Relaxed structures from a DFT study of interstitial Ti at the 90° Shockley partial in Si (Fd-3m)

They can include metastable forms and reference structures, such as a clean host or a free molecule. Learned potentials proposed many of the starting structures, and made any amorphous part.

The defect in the dipole's cell (Si576Ti, charge +1, net moment 1 μB), relaxed in r2SCAN:
577
Lattice="18.8602 -18.9094 0.0129 21.0645 18.9094 -0.0214 0 0 15.3992" pbc="T T T"
Si 19.634 -16.155 0.016
Si 21.822 -15.346 0.02
Si 15.04 -13.033 0.009
Si 21.735 -12.989 0.016
Si 17.271 -12.226 0.013
Si 23.921 -12.156 0.016
Si 10.539 -9.859 0.018
Si 17.253 -9.857 0.014
Si 23.906 -9.812 0.015
Si 19.484 -9.064 0.014
Si 19.525 -6.702 0.017
Si 26.149 -6.684 0.011
Si 8.264 -5.881 0.011
Si 15.076 -5.905 0.01
Si 21.756 -5.906 0.017
Si 28.366 -5.924 0.03
Si 28.448 -3.577 0.049
Si 15.177 -3.538 0.011
Si 21.866 -3.55 0.02
Si 3.69 -2.755 0.018
Si 17.453 -2.766 0.014
Si 24.1 -2.747 0.021
Si 17.742 -0.416 0.023
Si 24.326 -0.394 0.024
Si 1.088 0.394 0.025
Si 19.981 0.389 0.011
Si 26.566 0.406 0.019
Si 33.928 2.636 -0.01
Si 20.249 2.739 0.017
Si 26.916 2.748 0.033
Si 7.334 2.792 0.004
Si 13.738 2.888 0.023
Si 22.491 3.546 0.022
Si 15.949 3.592 0.015
Si 16.013 5.926 0.014
Si 22.606 5.903 0.014
Si 29.305 5.876 0.039
Si 31.564 6.646 0.022
Si 18.226 6.689 0.01
Si 24.845 6.692 0.019
Si 18.258 9.032 0.009
Si 11.644 9.059 -0.007
Si 24.887 9.056 0.008
Si 13.854 9.805 0.025
Si 20.461 9.837 0.002
Si 27.121 9.841 0.016
Si 20.436 12.191 -0.004
Si 27.105 12.214 0.001
Si 16.065 12.838 0.019
Si 22.64 12.992 -0.006
Si 22.55 15.35 -0.01
Si 18.151 16.111 -0.015
Si 34.909 -3.758 0.066
Si 30.661 -2.824 0.103
Si 3.353 -0.397 0.079
Si 7.63 0.429 0.073
Si 29.209 3.499 0.1
Si 13.844 12.136 0.054
Si 13.349 0.605 0.271
Si 31.138 -0.535 0.462
Si 11.134 0.614 1.262
Si 33.328 -0.616 1.659
Si 11.728 -3.427 1.81
Si 10.57 2.864 1.765
Si 16.285 -16.165 1.921
Si 18.495 -15.355 1.93
Si 18.41 -12.999 1.936
Si 25.021 -12.955 1.927
Si 13.884 -12.27 1.935
Si 20.621 -12.203 1.937
Si 13.89 -9.874 1.929
Si 20.597 -9.846 1.937
Si 27.19 -9.814 1.913
Si 16.132 -9.073 1.941
Si 29.41 -9.095 1.931
Si 9.425 -9.037 1.948
Si 22.807 -9.043 1.94
Si 29.413 -6.775 1.939
Si 16.173 -6.696 1.945
Si 22.844 -6.693 1.941
Si 9.44 -6.633 1.932
Si 18.422 -5.916 1.945
Si 25.061 -5.906 1.935
Si 11.694 -5.827 1.872
Si 25.16 -3.555 1.941
Si 4.843 -3.529 1.947
Si 33.763 -2.908 1.915
Si 20.781 -2.759 1.946
Si 14.067 -2.708 1.916
Si 27.584 -0.416 1.935
Si 23.249 0.406 1.944
Si 37.7 0.391 1.891
Si 16.961 2.743 1.945
Si 4.07 2.763 1.934
Si 32.691 3.359 1.928
Si 19.186 3.532 1.946
Si 6.221 3.611 1.908
Si 12.705 3.723 1.928
Si 32.708 5.784 1.917
Si 19.295 5.885 1.937
Si 25.956 5.902 1.949
Si 12.729 6.031 1.936
Si 14.947 6.722 1.939
Si 21.514 6.693 1.939
Si 8.339 6.772 1.866
Si 14.958 9.047 1.947
Si 21.558 9.051 1.931
Si 28.255 9.054 1.946
Si 17.169 9.797 1.944
Si 23.778 9.851 1.932
Si 23.763 12.214 1.924
Si 19.327 12.972 1.922
Si 25.984 13.015 1.926
Si 19.242 15.326 1.917
Si 21.419 16.14 1.914
Si 21.08 18.495 1.912
Si 31.605 -6.006 2.002
Si 18.529 -3.553 1.951
Si 27.378 -2.778 1.962
Si 7.066 -2.703 1.958
Si 14.532 -0.379 2.018
Si 21.007 -0.405 1.956
Si 4.481 0.417 1.999
Si 16.752 0.389 1.974
Si 30.341 2.642 2.011
Si 23.575 2.753 1.953
Si 25.849 3.536 1.974
Si 28.217 6.664 1.98
Si 17.153 12.128 1.955
Si 31.586 -3.676 2.057
Si 6.794 -0.337 2.109
Si 29.812 0.323 2.228
Si 11.236 -0.344 3.47
Si 34.276 0.328 3.659
Si 9.46 3.685 3.7
Si 26.091 -9.067 3.846
Si 12.777 -9.039 3.847
Si 12.799 -6.637 3.827
Si 10.668 -2.651 3.758
Si 36.581 -0.43 3.767
Si 1.097 0.404 3.836
Si 26.518 0.376 3.838
Si 33.975 2.688 3.819
Si 13.677 2.777 3.836
Si 36.195 3.523 3.827
Si 9.444 6.01 3.769
Si 20.429 12.184 3.847
Si 27.15 12.267 3.849
Si 22.63 12.986 3.846
Si 22.537 15.342 3.838
Si 18.124 16.135 3.827
Si 19.627 -16.149 3.859
Si 21.817 -15.343 3.866
Si 15.057 -13.02 3.855
Si 21.727 -12.993 3.863
Si 17.282 -12.22 3.86
Si 23.92 -12.194 3.861
Si 10.548 -9.875 3.861
Si 17.264 -9.855 3.861
Si 23.891 -9.85 3.862
Si 19.49 -9.065 3.863
Si 19.531 -6.705 3.865
Si 26.102 -6.739 3.86
Si 28.317 -6.036 3.86
Si 15.063 -5.878 3.869
Si 21.757 -5.907 3.866
Si 8.329 -5.8 3.866
Si 28.344 -3.728 3.87
Si 21.866 -3.553 3.867
Si 34.835 -3.626 3.866
Si 15.138 -3.501 3.878
Si 8.319 -3.385 3.856
Si 3.667 -2.759 3.861
Si 17.433 -2.754 3.88
Si 24.093 -2.757 3.865
Si 3.332 -0.402 3.865
Si 17.713 -0.403 3.945
Si 24.298 -0.403 3.862
Si 13.434 0.419 3.912
Si 19.976 0.388 3.913
Si 20.254 2.737 3.874
Si 26.964 2.708 3.894
Si 7.286 2.896 3.861
Si 15.895 3.538 3.865
Si 22.495 3.547 3.876
Si 29.342 5.826 3.91
Si 15.99 5.887 3.863
Si 22.615 5.909 3.864
Si 31.598 6.627 3.852
Si 18.208 6.659 3.864
Si 24.854 6.706 3.868
Si 11.638 6.77 3.857
Si 18.25 9.004 3.861
Si 11.64 9.09 3.863
Si 24.904 9.077 3.856
Si 13.859 9.809 3.87
Si 20.449 9.828 3.855
Si 27.143 9.88 3.861
Si 13.85 12.134 3.892
Si 16.032 12.938 3.854
Si 30.483 -2.875 3.998
Si 29.3 3.425 3.968
Si 7.701 0.606 4.125
Si 29.927 -0.62 4.457
Si 9.905 0.607 5.127
Si 27.736 -0.6 5.56
Si 10.437 2.853 5.633
Si 11.719 -3.439 5.744
Si 33.446 -0.438 5.682
Si 37.704 0.391 5.69
Si 8.351 6.75 5.72
Si 21.107 18.506 5.735
Si 16.291 -16.163 5.778
Si 18.497 -15.36 5.789
Si 18.408 -13.001 5.79
Si 25.016 -12.942 5.801
Si 13.936 -12.212 5.781
Si 20.617 -12.209 5.792
Si 20.591 -9.853 5.792
Si 13.918 -9.835 5.771
Si 27.194 -9.826 5.767
Si 16.155 -9.053 5.785
Si 22.8 -9.058 5.788
Si 29.401 -9.064 5.799
Si 9.431 -9.05 5.789
Si 16.191 -6.686 5.785
Si 22.831 -6.711 5.793
Si 29.406 -6.742 5.807
Si 9.441 -6.647 5.786
Si 31.615 -6.013 5.826
Si 18.438 -5.91 5.791
Si 25.042 -5.936 5.788
Si 11.689 -5.837 5.766
Si 18.55 -3.552 5.793
Si 25.114 -3.599 5.795
Si 4.827 -3.54 5.778
Si 27.325 -2.884 5.781
Si 20.804 -2.757 5.799
Si 33.723 -2.806 5.764
Si 7.036 -2.703 5.771
Si 14.028 -2.704 5.827
Si 21.078 -0.408 5.817
Si 4.311 0.411 5.82
Si 23.319 0.401 5.814
Si 16.943 2.736 5.796
Si 4.062 2.774 5.784
Si 23.591 2.752 5.797
Si 19.176 3.519 5.793
Si 25.86 3.536 5.797
Si 32.845 3.501 5.776
Si 6.222 3.632 5.804
Si 12.65 3.581 5.762
Si 12.696 5.928 5.77
Si 19.293 5.873 5.785
Si 25.963 5.902 5.789
Si 32.781 5.875 5.77
Si 14.912 6.681 5.783
Si 21.511 6.687 5.786
Si 28.217 6.677 5.802
Si 14.941 9.018 5.788
Si 21.557 9.046 5.778
Si 28.255 9.06 5.783
Si 17.15 9.795 5.772
Si 23.776 9.845 5.778
Si 17.138 12.137 5.759
Si 23.758 12.207 5.769
Si 19.318 12.977 5.764
Si 25.975 13.008 5.768
Si 19.237 15.334 5.751
Si 21.418 16.146 5.758
Si 31.598 -3.691 5.866
Si 6.523 -0.37 5.884
Si 16.589 0.394 5.87
Si 30.622 2.679 5.863
Si 14.266 -0.342 5.961
Si 31.26 0.37 6.077
Si 9.812 -0.374 7.312
Si 34.849 -3.659 7.646
Si 10.416 -2.681 7.599
Si 36.736 -0.424 7.645
Si 26.823 0.342 7.602
Si 34.533 0.362 7.579
Si 9.456 3.678 7.592
Si 9.435 6.002 7.648
Si 19.621 -16.153 7.722
Si 21.813 -15.348 7.724
Si 15.067 -13.004 7.712
Si 21.731 -12.991 7.719
Si 17.289 -12.207 7.718
Si 23.917 -12.159 7.719
Si 10.553 -9.867 7.716
Si 17.267 -9.841 7.717
Si 23.901 -9.817 7.717
Si 12.789 -9.057 7.699
Si 19.494 -9.053 7.719
Si 26.11 -9.032 7.695
Si 12.823 -6.67 7.679
Si 19.535 -6.692 7.722
Si 26.141 -6.692 7.713
Si 8.265 -5.88 7.708
Si 15.081 -5.902 7.712
Si 21.767 -5.899 7.722
Si 28.354 -5.927 7.732
Si 28.409 -3.583 7.739
Si 8.193 -3.506 7.699
Si 15.182 -3.536 7.714
Si 21.883 -3.541 7.729
Si 3.689 -2.75 7.717
Si 17.46 -2.764 7.72
Si 24.124 -2.745 7.726
Si 17.757 -0.416 7.734
Si 24.492 -0.404 7.678
Si 1.075 0.396 7.727
Si 20.005 0.384 7.729
Si 20.253 2.734 7.718
Si 27.016 2.706 7.678
Si 34.009 2.691 7.701
Si 7.33 2.794 7.704
Si 13.734 2.887 7.723
Si 22.494 3.54 7.716
Si 29.318 3.454 7.715
Si 36.213 3.54 7.699
Si 15.943 3.594 7.715
Si 29.352 5.846 7.706
Si 16.01 5.928 7.71
Si 22.609 5.899 7.711
Si 31.605 6.639 7.694
Si 11.639 6.745 7.691
Si 18.224 6.685 7.702
Si 24.847 6.689 7.708
Si 18.259 9.024 7.691
Si 11.641 9.07 7.7
Si 24.889 9.055 7.703
Si 13.858 9.801 7.713
Si 20.458 9.842 7.698
Si 27.121 9.848 7.703
Si 13.85 12.127 7.727
Si 20.435 12.197 7.688
Si 27.105 12.219 7.695
Si 16.041 12.913 7.671
Si 22.639 12.998 7.692
Si 22.55 15.356 7.685
Si 18.132 16.123 7.67
Si 30.627 -2.872 7.828
Si 3.345 -0.394 7.782
Si 7.627 0.431 7.772
Si 13.344 0.605 7.972
Si 31.163 -0.613 8.23
Si 11.13 0.613 8.961
Si 33.343 -0.648 9.309
Si 11.728 -3.426 9.509
Si 10.568 2.864 9.464
Si 16.287 -16.168 9.647
Si 18.412 -12.998 9.643
Si 25.021 -12.953 9.629
Si 13.891 -12.264 9.635
Si 20.623 -12.2 9.643
Si 13.895 -9.869 9.631
Si 20.603 -9.842 9.641
Si 27.19 -9.809 9.618
Si 16.136 -9.069 9.643
Si 29.403 -9.078 9.64
Si 9.427 -9.035 9.635
Si 22.814 -9.035 9.644
Si 16.179 -6.691 9.648
Si 22.858 -6.683 9.647
Si 9.44 -6.632 9.629
Si 18.429 -5.911 9.648
Si 25.077 -5.89 9.643
Si 11.694 -5.825 9.57
Si 4.841 -3.529 9.645
Si 33.791 -2.936 9.583
Si 14.066 -2.707 9.615
Si 23.384 0.389 9.62
Si 37.695 0.387 9.607
Si 16.96 2.746 9.643
Si 23.604 2.744 9.627
Si 4.07 2.764 9.635
Si 32.707 3.367 9.616
Si 19.186 3.534 9.641
Si 25.877 3.511 9.606
Si 6.221 3.613 9.609
Si 12.703 3.723 9.627
Si 32.719 5.79 9.617
Si 19.294 5.887 9.632
Si 25.969 5.886 9.62
Si 12.728 6.03 9.634
Si 14.946 6.721 9.636
Si 21.514 6.693 9.632
Si 28.222 6.671 9.626
Si 8.339 6.776 9.57
Si 14.959 9.046 9.638
Si 21.557 9.052 9.625
Si 28.256 9.059 9.623
Si 17.169 9.794 9.611
Si 23.778 9.851 9.625
Si 17.155 12.124 9.584
Si 23.762 12.214 9.62
Si 19.326 12.973 9.613
Si 25.983 13.015 9.623
Si 19.239 15.326 9.595
Si 21.416 16.141 9.608
Si 21.076 18.496 9.626
Si 18.497 -15.355 9.653
Si 29.41 -6.752 9.653
Si 31.624 -6.058 9.687
Si 31.638 -3.749 9.729
Si 18.542 -3.547 9.655
Si 25.19 -3.538 9.655
Si 20.801 -2.754 9.652
Si 27.415 -2.756 9.677
Si 7.064 -2.703 9.656
Si 14.53 -0.378 9.716
Si 21.093 -0.406 9.65
Si 27.705 -0.409 9.655
Si 4.479 0.418 9.7
Si 16.748 0.392 9.671
Si 30.365 2.672 9.687
Si 6.792 -0.337 9.808
Si 29.924 0.357 9.919
Si 11.234 -0.344 11.168
Si 34.176 0.236 11.371
Si 9.461 3.683 11.399
Si 12.774 -9.035 11.545
Si 12.798 -6.634 11.527
Si 34.918 -3.749 11.466
Si 10.666 -2.651 11.457
Si 36.551 -0.437 11.489
Si 1.105 0.404 11.541
Si 33.898 2.615 11.539
Si 13.678 2.776 11.533
Si 9.445 6.007 11.469
Si 31.574 6.647 11.523
Si 24.86 6.696 11.545
Si 18.247 9.014 11.547
Si 24.905 9.069 11.545
Si 27.143 9.873 11.549
Si 20.427 12.181 11.54
Si 27.148 12.262 11.544
Si 16.066 12.844 11.514
Si 22.629 12.982 11.543
Si 22.532 15.338 11.534
Si 18.15 16.128 11.523
Si 19.643 -16.147 11.567
Si 21.829 -15.335 11.571
Si 15.032 -13.053 11.558
Si 21.738 -12.981 11.566
Si 17.266 -12.239 11.566
Si 23.933 -12.173 11.563
Si 10.542 -9.859 11.558
Si 17.256 -9.867 11.564
Si 23.914 -9.822 11.564
Si 19.487 -9.068 11.565
Si 26.118 -9.021 11.55
Si 19.536 -6.705 11.567
Si 26.156 -6.676 11.567
Si 15.061 -5.877 11.569
Si 21.766 -5.9 11.57
Si 28.373 -5.915 11.578
Si 8.326 -5.801 11.563
Si 28.479 -3.565 11.594
Si 15.138 -3.499 11.576
Si 21.888 -3.544 11.574
Si 8.317 -3.386 11.554
Si 3.664 -2.764 11.561
Si 17.433 -2.751 11.576
Si 24.126 -2.74 11.576
Si 3.337 -0.405 11.568
Si 17.726 -0.401 11.63
Si 24.403 -0.391 11.59
Si 13.431 0.419 11.608
Si 19.997 0.389 11.584
Si 26.663 0.404 11.584
Si 20.264 2.74 11.563
Si 26.935 2.753 11.569
Si 7.288 2.893 11.56
Si 15.896 3.542 11.563
Si 22.509 3.542 11.553
Si 29.219 3.518 11.571
Si 36.152 3.476 11.56
Si 15.99 5.893 11.562
Si 22.618 5.905 11.552
Si 29.312 5.888 11.577
Si 18.208 6.668 11.556
Si 11.638 6.766 11.556
Si 11.639 9.085 11.561
Si 13.862 9.79 11.573
Si 20.45 9.826 11.55
Si 13.859 12.108 11.59
Si 30.69 -2.79 11.655
Si 31.042 -0.453 11.827
Si 7.703 0.604 11.824
Si 9.906 0.606 12.827
Si 10.439 2.851 13.332
Si 11.717 -3.437 13.442
Si 33.66 -0.966 13.4
Si 37.708 0.374 13.387
Si 8.353 6.751 13.418
Si 21.115 18.5 13.439
Si 16.294 -16.183 13.479
Si 18.501 -15.363 13.49
Si 18.408 -13.004 13.49
Si 25.02 -12.941 13.5
Si 13.906 -12.247 13.48
Si 20.62 -12.203 13.491
Si 13.894 -9.856 13.47
Si 20.6 -9.844 13.491
Si 27.198 -9.825 13.465
Si 16.138 -9.071 13.484
Si 29.402 -9.067 13.494
Si 9.422 -9.044 13.488
Si 22.813 -9.037 13.487
Si 16.18 -6.698 13.482
Si 22.857 -6.684 13.493
Si 29.409 -6.744 13.504
Si 9.437 -6.643 13.486
Si 31.621 -6.042 13.53
Si 18.429 -5.918 13.488
Si 25.077 -5.885 13.49
Si 11.686 -5.835 13.465
Si 18.543 -3.557 13.488
Si 4.826 -3.548 13.478
Si 25.186 -3.533 13.502
Si 33.884 -3.211 13.467
Si 20.796 -2.757 13.491
Si 27.424 -2.767 13.517
Si 7.035 -2.707 13.471
Si 14.026 -2.702 13.524
Si 21.065 -0.406 13.498
Si 4.319 0.409 13.519
Si 23.299 0.409 13.49
Ti 32.48 1.008 13.477
Si 16.948 2.739 13.491
Si 30.269 2.738 13.54
Si 4.073 2.773 13.483
Si 23.576 2.76 13.493
Si 19.182 3.526 13.485
Si 32.648 3.521 13.477
Si 6.23 3.633 13.503
Si 12.653 3.578 13.46
Si 25.837 3.554 13.495
Si 12.699 5.923 13.467
Si 19.293 5.883 13.482
Si 25.947 5.915 13.487
Si 32.706 5.902 13.471
Si 14.914 6.68 13.488
Si 21.516 6.684 13.48
Si 28.2 6.69 13.502
Si 14.942 9.018 13.498
Si 21.557 9.043 13.475
Si 28.246 9.069 13.484
Si 17.156 9.781 13.476
Si 23.779 9.837 13.474
Si 17.149 12.117 13.466
Si 23.757 12.2 13.466
Si 19.325 12.965 13.467
Si 25.976 12.999 13.468
Si 19.241 15.32 13.455
Si 21.421 16.138 13.461
Si 31.634 -3.722 13.565
Si 6.528 -0.373 13.584
Si 27.691 -0.417 13.555
Si 16.591 0.397 13.555
Si 14.267 -0.34 13.654
Si 29.958 0.344 13.775
Si 9.815 -0.374 15.013
Si 10.417 -2.682 15.299
Si 36.722 -0.435 15.328
Si 34.484 0.302 15.293
Si 9.459 3.676 15.291
Si 9.437 5.999 15.345
Si 12.78 -9.061 15.399
Si 26.114 -9.027 15.39
Si 12.818 -6.673 15.376
Si 8.193 -3.507 15.399
Si 36.167 3.502 15.364
Si 11.642 6.737 15.386
